Relaxed structures: NiAl3 with Zn on 3 of 8 Ni sites

The cell and atoms relaxed within their starting symmetry. The learned potential PET-MAD chose the sites of any additives.

The crystal (Al24Ni5Zn3), relaxed in r2SCAN:
32
Lattice="8.1769 0.1763 -0.0183 -2.3483 7.8079 0.0115 -2.9303 -3.9867 7.5225" pbc="T T T"
Al 4.109 2.232 0.26
Al 3.881 7.166 0.348
Al 0.957 3.321 0.368
Al -0.999 5.924 0.384
Al 0.193 0.163 1.803
Al 3.881 -0.336 1.875
Zn 6.012 1.46 1.865
Zn 2.204 1.678 1.881
Al -1.334 3.69 1.892
Al 3.174 4.439 1.898
Ni 0.813 5.159 1.898
Ni 5.262 5.739 1.86
Al 6.304 -0.641 3.323
Al -1.018 5.997 3.396
Al 4.103 2.174 3.463
Al 0.909 3.312 3.474
Al 3.925 -1.967 4.128
Al -3.199 4.452 4.064
Al 1.848 0.781 4.208
Al -1.343 1.87 4.229
Zn -2.215 -1.742 5.625
Ni 2.125 -1.145 5.623
Al 4.24 0.444 5.61
Ni -3.19 2.593 5.648
Al 2.641 3.564 5.64
Al -0.173 -0.222 5.686
Ni 0.562 2.26 5.661
Al -0.881 4.271 5.669
Al -0.937 -3.369 7.121
Al 3.907 -1.96 7.068
Al -1.337 1.87 7.133
Al 1.947 0.782 7.153
